Relaxed structures: amorphous Si53Ca27Ti20 oxide

A learned potential made each cell by melting and quenching, and DFT then relaxed it at 0 K.

A cell of the glass, with its volume free (Ca10O62Si19Ti7), relaxed in r2SCAN+rVV10:
98
Lattice="10.7392 0 0 0 10.7392 0 0 0 10.7392" pbc="T T T"
O 7.634 9.296 0.105
Ca 9.838 8.169 0.2
Si 10.041 4.513 0.269
O 0.932 4.177 0.395
O 5.726 3.441 0.451
O 3.589 8.211 0.498
O 5.946 6.256 0.841
Ca 1.842 9.603 0.784
O 9.337 3.279 0.997
O 3.528 5.253 1.037
O 9.926 5.943 1.107
O 10.347 10.336 1.165
Ca 0.445 1.968 1.33
Si 2.204 4.427 1.435
Ca 7.356 2.39 1.614
Si 7.25 9.244 1.709
O 2.577 2.91 1.868
O 5.676 9.214 1.917
O 4.88 0.988 1.991
O 0.712 7.834 1.983
O 7.89 7.851 2.182
O 7.91 10.637 2.29
Si 0.156 6.406 2.421
Ti 6.611 6.454 2.442
O 1.5 5.454 2.512
Ca 3.229 7.255 2.495
Si 9.588 10.583 2.569
O 3.164 9.77 2.696
Si 4.668 10.272 2.657
O 7.181 4.766 2.899
O 10.043 1.246 3.186
Ca 4.11 2.497 3.59
O 5.294 6.758 3.626
O 9.65 9.323 3.57
O 10.067 6.135 3.792
O 6.479 2.483 3.934
O 5.34 10.207 4.24
O 0.596 3.738 4.341
Si 6.993 3.977 4.318
O 3.549 4.657 4.322
O 3.019 7.427 4.869
O 8.453 3.781 5.002
Ti 10.116 4.783 5.072
O 2.348 2.239 5.243
Si 9.873 9.3 5.168
Ca 0.15 1.654 5.314
O 0.717 8.964 5.293
O 6.059 4.729 5.428
Ti 4.55 6.126 5.378
Ca 7.38 0.97 5.536
Ti 2.268 4.183 5.478
Si 4.546 10.402 5.63
O 4.431 1.287 5.758
O 8.949 8.125 5.811
Si 2.172 8.457 5.782
O 3.07 9.835 5.82
O 9.405 10.728 5.754
O 0.838 5.261 6.256
O 3.322 5.581 6.662
O 5.447 7.014 6.737
Si 3.103 1.788 6.76
O 10.093 3.285 6.802
O 9.157 5.687 6.816
O 5.426 10.023 6.973
O 3.212 3.384 7.085
Si 8.968 7.263 7.165
Ca 7.461 4.207 7.347
O 1.941 7.968 7.297
O 1.618 1.18 7.369
O 7.786 2.015 7.551
Ti 10.628 4.542 7.89
O 7.652 7.379 8.059
O 3.942 1.142 8.166
Si 6.111 6.907 8.227
O 10.151 7.738 8.151
Ti 2.852 4.908 8.387
Si 4.623 10.43 8.375
Si 0.996 7.528 8.515
O 8.187 10.328 8.458
Si 8.636 1.207 8.635
O 1.217 3.405 8.665
O 1.19 5.901 8.719
Si 1.073 1.753 8.814
O 6.095 5.383 8.834
O 10.203 1.42 8.87
O 3.553 9.344 8.893
O 3.628 6.477 9.192
O 5.6 7.992 9.32
O 9.54 4.691 9.466
O 3.751 3.891 9.57
O 5.668 10.704 9.611
Si 4.002 7.973 9.742
Si 7.252 10.451 9.79
O 1.08 8.326 9.88
O 1.745 1.223 10.188
O 7.871 1.214 10.173
Ti 5.058 4.92 10.55
Ca 3.973 1.933 10.725

A cell of the glass, with its volume free (Ca10O64Si20Ti7), relaxed in r2SCAN+rVV10:
101
Lattice="11.0664 0 0 0 11.0664 0 0 0 11.0664" pbc="T T T"
Si 5.826 6.963 0.045
O 0.323 0.693 0.526
Ca 9.699 2.586 0.485
O 9.729 6.556 0.692
Si 10.281 8.091 0.704
Si 8.445 5.513 0.758
O 7.128 6.451 0.837
O 2.31 8.989 0.834
O 9.23 9.235 0.782
O 6.738 0.62 0.942
O 3.274 3.19 1.069
O 4.553 7.071 1.052
Si 5.212 0.25 1.264
O 1.538 5.099 1.565
O 5.153 9.719 1.611
O 8.918 4.434 1.832
O 0.234 7.999 2.032
Si 2.068 3.68 2.076
O 0.816 2.633 2.177
Si 1.574 8.895 2.261
Ca 8.146 10.408 2.288
O 9.631 1.063 2.385
Ti 4.593 8.282 2.531
Ti 0.245 0.906 2.614
O 4.466 0.871 2.597
Ca 10.629 5.607 2.808
O 1.28 10.347 2.906
O 6.099 7.481 3.196
O 2.738 8.208 3.152
O 2.567 3.765 3.666
Si 5.141 1.124 4.036
O 6.69 0.561 4.104
O 9.491 6.898 4.133
O 9.27 9.675 4.217
O 5.479 2.702 4.288
O 1.356 5.879 4.503
O 4.742 8.972 4.468
O 0.288 1.038 4.729
Si 5.72 7.695 4.795
Si 9.827 8.281 4.769
Ca 2.796 9.896 4.811
O 0.072 3.659 4.86
Si 1.593 4.278 4.901
O 8.919 2.081 5.082
O 0.442 8.409 5.085
O 4.191 0.63 5.266
Ti 7.109 2.313 5.253
Si 10.501 2.236 5.427
O 5.15 6.387 5.434
Ca 4.561 4.368 5.534
O 6.975 8.366 5.636
O 7.038 4.099 5.719
Si 1.205 7.033 5.657
Ca 7.853 10.554 5.767
O 2.641 7.632 6.132
O 2.387 4.055 6.255
O 9.375 8.331 6.436
O 6.469 1.361 6.652
O 0.369 6.302 6.813
Si 7.896 7.811 6.876
Ca 0.112 10.196 6.899
O 10.601 2.321 7.09
O 7.591 6.289 7.098
O 3.17 10.198 7.14
Ti 4.655 0.471 7.223
Si 7.251 4.742 7.166
O 9.256 0.137 7.281
Ti 3.053 8.482 7.735
O 5.781 4.465 7.867
O 4.879 8.108 7.874
O 8.464 4.045 7.95
O 1.089 8.584 8.055
Si 9.79 1.32 8.233
O 4.121 1.691 8.248
O 7.491 8.691 8.16
Ca 1.43 3.713 8.332
O 5.69 10.493 8.543
Ti 0.252 6.93 8.573
Si 5.977 8.893 8.755
O 0.082 0.631 8.87
O 9.661 6.217 8.917
Si 9.342 4.644 9.207
O 1.369 5.824 9.248
O 8.809 1.706 9.434
O 3.518 4.153 9.424
Si 5.131 4.387 9.355
O 10.583 3.728 9.611
O 2.961 8.026 9.65
Ca 6.7 1.156 9.765
O 1.954 10.456 9.877
O 1.969 2.031 9.956
O 5.351 5.823 10.054
Si 1.055 0.695 10.18
O 5.58 3.086 10.207
O 6.054 8.349 10.287
O 8.266 4.644 10.445
Si 1.832 8.935 10.357
Ti 3.698 2.415 10.525
O 0.31 8.205 10.472
Ca 2.818 5.93 10.939
O 4.341 0.768 11.044

A cell of the glass, with its volume free (Ca10O64Si19Ti8), relaxed in r2SCAN+rVV10:
101
Lattice="11.119 0 0 0 11.119 0 0 0 11.119" pbc="T T T"
O 9.578 4.35 0.054
O 10.659 7.805 0.079
O 6.841 4.216 0.152
O 3.966 9.989 0.204
O 6.876 10.089 0.225
Si 8.209 5.116 0.309
O 1.34 10.434 0.449
Si 0.081 0.211 0.908
Si 5.415 4.165 0.885
O 9.994 10.159 1.101
Ca 0.458 4.229 1.194
O 4.755 5.642 1.158
Si 10.61 8.673 1.474
Ti 2.554 9.101 1.471
O 8.017 5.829 1.809
O 2.322 5.183 2.189
O 3.491 7.684 2.186
O 0.875 8.587 2.24
O 11.049 1.044 2.281
O 5.686 3.492 2.322
O 9.284 8.103 2.296
Ca 7.588 9.957 2.32
Si 3.665 6.093 2.357
O 10.634 5.776 2.477
O 5.029 0.983 2.629
Si 9.225 6.496 2.691
O 2.95 10.356 2.729
O 8.081 0.849 3.023
Ti 9.567 1.765 3.131
O 9.242 3.548 3.139
Si 4.944 2.452 3.364
O 3.364 2.799 3.439
O 5.463 9.697 3.388
Si 4.307 10.858 3.389
O 0.719 3.541 3.474
O 4.144 5.529 3.799
Ca 6.52 5.301 3.889
Ti 2.388 4.253 3.966
Ti 10.399 4.615 4.198
O 8.985 6.175 4.243
O 6.649 7.515 4.208
O 5.767 2.593 4.721
Si 5.979 8.862 4.737
O 4.021 0.177 4.923
O 9.753 1.496 4.924
O 0.964 5.475 4.88
Ca 7.429 0.988 5.397
O 7.137 9.766 5.406
O 0.928 0.338 5.516
O 4.668 8.578 5.67
O 9.568 4.227 5.832
O 3.056 4 5.858
Si 10.945 1.438 6.006
O 2.404 7.257 6.033
Ca 8.182 7.421 6.002
Ti 2.626 0.191 6.112
O 7.026 5.187 6.08
O 0.65 2.795 6.259
Si 1.177 6.234 6.277
O 10.944 7.124 6.505
Si 3.433 8.303 6.64
Si 8.159 4.148 6.67
O 7.485 2.707 6.833
Ca 5.276 3.567 6.784
O 2.747 9.708 7.093
O 2.866 1.525 7.185
O 10.078 0.993 7.317
Ti 2.081 3.392 7.255
O 10.787 9.608 7.277
O 1.361 5.231 7.544
O 6.598 7.581 7.722
Si 10.641 8.085 7.788
O 8.48 4.854 8.136
O 3.924 7.668 8.083
O 9.182 7.692 8.256
Si 10.443 10.861 8.276
O 3.561 3.422 8.661
O 5.673 4.942 8.657
Si 5.405 8.123 8.689
Ti 7.035 5.984 8.76
O 0.843 0.201 8.851
O 0.807 2.943 8.916
O 0.716 7.86 8.901
O 5.336 9.724 8.907
Ca 10.54 4.692 9.048
O 9.445 10.472 9.409
Ca 2.483 9.809 9.504
Si 1.032 1.593 9.717
Ca 3.778 5.745 9.812
O 5.095 1.3 9.862
Si 3.915 2.399 9.892
O 5.607 7.22 9.983
Ca 8.404 8.726 10.143
O 2.562 1.558 10.283
O 8.048 6.326 10.352
Si 0.901 7.235 10.428
O 1.041 5.649 10.453
Ti 5.408 10.655 10.536
O 11.092 1.458 10.948
O 2.274 7.949 10.885
O 4.262 3.477 11.095

A cell of the glass, with its volume free (Ca10O64Si20Ti7), relaxed in r2SCAN+rVV10:
101
Lattice="11.1408 0 0 0 11.1408 0 0 0 11.1408" pbc="T T T"
O 4.84 1.616 0.358
O 4.715 10.167 0.354
Ca 2.75 0.451 0.455
Si 7.899 7.611 0.475
Si 5.75 0.22 0.619
O 4.576 6.652 0.678
Si 9.628 1.169 0.955
O 5.329 4.083 1.042
O 10.974 6.169 1.04
O 8.015 9.007 1.276
O 9.903 10.756 1.289
O 2.337 5.06 1.448
O 7.785 6.348 1.41
O 8.269 1.771 1.682
O 10.839 1.994 1.692
Si 1.272 6.239 1.822
O 1.887 7.689 1.842
Ca 7.501 4.219 1.975
Ti 4.087 5.267 1.981
Ca 3.963 8.55 1.978
O 6.263 0.291 2.152
O 2.453 10.236 2.209
Si 9.149 9.672 2.257
O 9.666 4.289 2.4
O 10.096 8.548 2.84
O 3.409 1.412 2.911
Si 10.279 2.941 2.922
O 4.237 6.551 3.112
Ti 7.6 0.999 3.242
Ca 9.428 6.391 3.234
O 0.745 5.913 3.348
Si 2.763 0.006 3.489
O 8.433 10.544 3.457
O 4.196 4.012 3.638
Ca 0.998 8.748 3.748
O 0.5 3.24 3.886
O 9.3 2.121 3.957
O 7.513 5.162 4.036
Ti 4.483 2.336 4.099
O 6.359 2.038 4.264
O 4.029 10.427 4.325
O 1.421 0.009 4.376
Si 0.562 4.763 4.491
Ca 3.659 5.973 5.135
O 2.893 8.203 5.06
Ca 0.012 1.357 5.35
O 10.327 5.138 5.251
O 8.415 7.331 5.297
Si 7.358 6.032 5.354
O 5.934 6.882 5.405
O 10.994 7.749 5.549
O 3.541 1.782 5.582
O 1.658 5.081 5.623
Si 3.645 9.48 5.625
Ca 7.994 2.969 6.097
O 9.145 0.994 6.27
Si 9.563 7.988 6.275
O 4.982 9.094 6.515
O 7.461 5.138 6.692
Ti 0.231 6.104 6.73
O 9.277 9.507 6.717
O 2.88 10.476 6.674
Si 5.597 7.62 6.828
Si 3.008 0.931 6.859
O 4.612 3.745 7.161
O 1.544 1.508 7.283
O 4.416 6.548 7.308
Si 9.29 10.999 7.384
O 9.773 6.947 7.532
O 1.674 7.103 7.473
O 11.104 4.627 7.761
O 6.762 7.833 7.884
O 4.135 1.179 8.026
O 6.607 2.12 7.991
O 10.714 0.144 8.139
Si 5.071 2.494 8.107
Ti 4.385 5.093 8.436
O 8.967 3.1 8.499
O 8.096 11.103 8.474
Si 0.753 1.102 8.735
Ca 7.994 6.006 8.651
Si 10.401 3.751 8.919
Ca 6.267 9.801 9.04
Ti 2.28 7.109 9.1
O 2.816 5.372 9.243
O 0.298 2.576 9.297
Ti 7.928 1.655 9.498
O 4.703 3.279 9.556
O 5.709 5.749 9.559
O 4.034 7.904 9.6
O 1.698 0.38 9.752
O 10.053 4.941 10.032
O 0.668 7.089 9.958
Si 5.182 7.068 10.415
O 9.431 1.42 10.528
O 9.158 7.315 10.549
O 6.837 0.317 10.552
O 7.058 2.955 10.619
O 6.596 7.912 10.616
Si 10.528 6.391 10.655
Si 5.492 3.026 10.995

A cell of the glass, with its volume free (Ca10O64Si19Ti8), relaxed in r2SCAN+rVV10:
101
Lattice="11.13 0 0 0 11.13 0 0 0 11.13" pbc="T T T"
O 4.775 6.939 0.129
Ti 3.01 7.054 0.123
O 2.331 5.361 0.237
Si 2.108 10.098 0.216
O 0.475 10.338 0.288
O 6.865 3.143 0.426
O 9.873 1.295 0.632
O 9.283 4.559 0.713
O 6.845 9.315 1.039
Si 7.789 4.114 1.296
O 7.115 5.601 1.342
Si 10.499 11.098 1.269
Ca 10.882 3.132 1.418
Ca 4.94 1.979 1.497
Ti 9.169 6.533 1.541
O 2.887 10.286 1.629
O 9.329 10.084 1.719
O 2.597 7.495 1.806
O 10.965 6.722 2.035
O 6.905 1.112 2.246
Ca 5.911 7.343 2.182
Si 7.953 9.389 2.211
O 8.24 7.814 2.526
O 0.262 0.312 2.574
O 7.99 3.425 2.737
Si 3.524 10.29 3.144
O 4.706 0.225 3.278
O 9.298 5.664 3.441
Si 2.924 7.437 3.367
O 0.978 4.509 3.497
O 4.04 6.238 3.518
O 3.929 8.747 3.56
O 7.341 9.966 3.618
O 10.295 2.791 3.69
Ti 0.076 6.132 3.732
Ti 6.667 0.53 3.819
Si 0.964 0.379 4.019
O 1.571 1.923 4.013
Si 8.7 2.9 4.073
O 2.292 10.603 4.147
O 1.572 7.22 4.205
Si 0.616 3.168 4.35
O 6.471 6.203 4.371
O 5.004 4.009 4.471
O 8.283 1.417 4.555
Si 4.994 5.623 4.68
Ti 8.338 5.969 5.019
O 0.006 11.128 5.234
O 8.389 3.908 5.302
O 5.958 1.686 5.398
O 8.784 7.717 5.376
O 10.41 5.669 5.587
Si 5.14 3.01 5.747
O 0.5 3.323 5.934
O 4.274 5.9 6.125
O 3.661 2.612 6.262
O 4.625 10.653 6.628
Si 11.094 4.689 6.684
Ca 7.841 2.174 6.799
O 7.577 5.984 6.807
O 6.02 3.766 6.948
Ti 3.505 0.956 7.015
Ti 8.413 8.407 7.016
O 1.323 5.487 7.089
Ti 0.176 10.713 7.069
O 4.318 8.198 7.241
O 9.15 10.177 7.187
O 1.759 0.695 7.34
Si 4.233 6.649 7.569
O 6.724 9.02 7.614
Si 5.172 9.505 7.62
O 0.564 9.221 7.747
Si 6.7 5.048 7.756
O 10.366 4.088 7.985
O 10.454 0.68 8.434
O 5.482 5.985 8.394
O 9.042 7.613 8.425
O 4.187 1.314 8.638
Si 9 11.046 8.617
O 7.821 0.994 8.669
Si 1.659 5.651 8.655
O 3.045 6.53 8.679
Ca 0.739 2.325 8.835
O 2.203 4.145 9.124
O 7.428 4.527 9.065
O 4.912 9.94 9.179
Ca 9.449 5.494 9.523
O 0.502 6.314 9.514
Si 4.356 0.223 9.847
Ca 10.873 8.472 9.793
O 8.924 10.098 9.91
Ca 7.331 8.532 10.119
O 2.801 0.046 10.352
Ca 5.649 4.83 10.586
O 2.182 8.648 10.626
Si 2.507 3.863 10.761
O 5.361 0.643 10.98
Ca 7.616 0.926 11.107
O 1.314 2.833 11.075
O 3.987 3.383 11.115
O 9.108 7.28 11.064

A cell of the glass, with its volume free (Ca10O64Si20Ti7), relaxed in r2SCAN+rVV10:
101
Lattice="11.1461 0 0 0 11.1461 0 0 0 11.1461" pbc="T T T"
O 6.584 6.358 0.006
Ca 10.696 4.526 0.103
O 2.164 1.728 0.233
O 10.747 2.327 0.348
O 4.533 7.99 0.511
O 9.266 6.456 0.658
O 1.863 4.837 0.78
O 7.581 9.06 0.817
O 2.052 7.443 0.948
Si 0.827 1.757 1.179
O 8.287 1.052 1.441
Si 3.343 8.196 1.629
O 3.043 9.801 1.618
O 0.636 0.307 1.896
O 3.728 3.486 1.998
Si 2.258 4.125 2.2
Ca 6.183 7.553 2.165
O 1.169 2.88 2.337
Si 9.546 6.371 2.281
O 10.533 5.143 2.405
O 5.91 1.611 2.459
Si 7.502 1.865 2.549
O 10.01 7.878 2.721
Ca 8.486 10.094 2.656
O 7.769 3.476 2.784
Ti 1.966 10.577 2.822
O 5.68 5.328 2.919
O 8.084 6.128 2.944
O 3.973 7.577 2.954
O 3.129 0.891 3.125
Ti 4.322 2.173 3.073
O 1.282 8.883 3.281
Si 7.107 4.867 3.39
O 2.101 4.901 3.579
O 6.848 9.123 3.838
O 7.976 1.07 3.932
Si 11.033 8.408 3.918
Ca 0.075 3.89 4.15
Ca 4.03 5.801 4.373
O 10.296 9.796 4.409
O 10.514 1.718 4.681
O 4.079 9.868 4.654
O 4.38 2.898 4.79
O 1.614 10.953 4.908
O 7.103 4.815 5.021
O 0.002 7.245 5.013
Si 8.978 1.517 5.125
Ti 5.763 9.223 5.237
O 9.672 4.995 5.521
Si 3.044 10.623 5.605
Ti 10.93 10.995 5.74
O 8.312 2.726 5.931
O 5.501 7.49 5.918
Si 8.278 4.352 6.028
O 9.107 0.273 6.161
O 3.759 0.756 6.302
Si 3.987 2.37 6.26
Ti 10.959 6.139 6.505
O 4.017 5.551 6.706
O 6.135 10.2 6.675
O 2.57 2.991 6.759
O 2.708 9.655 6.886
O 0.466 4.223 7.053
O 0.022 9.909 7.124
O 0.549 1.265 7.228
Si 4.932 6.742 7.239
O 1.576 6.983 7.215
O 5.13 2.762 7.323
Si 1.086 2.777 7.449
O 7.91 4.638 7.556
O 9.999 6.839 7.666
Si 2.366 8.274 7.732
Ca 7.615 0.421 7.832
O 3.925 7.858 8.092
Ca 2.532 5.074 8.271
O 5.838 6.379 8.522
Ca 4.651 10.308 8.511
Ti 1.002 10.777 8.533
Si 5.318 2.499 8.941
O 2.643 0.553 9.05
O 8.636 2.405 8.955
Si 7.895 3.816 8.953
O 1.673 8.971 9.023
O 5.765 0.98 9.101
O 1.406 2.923 9.085
Ca 10.685 8.091 9.349
O 6.362 3.613 9.469
O 8.203 10.33 9.604
O 3.888 2.849 9.664
O 5.994 8.823 9.74
Si 2.539 1.963 9.845
O 8.384 7.724 9.812
O 11.036 10.838 9.791
O 8.583 4.916 10.004
O 0.794 6.181 10.064
Ti 5.168 7.108 10.14
O 3.456 6.107 10.171
Si 7.505 9.104 10.351
Ca 9.242 0.96 10.6
Si 8.121 6.35 10.647
Si 2.074 6.222 11.047
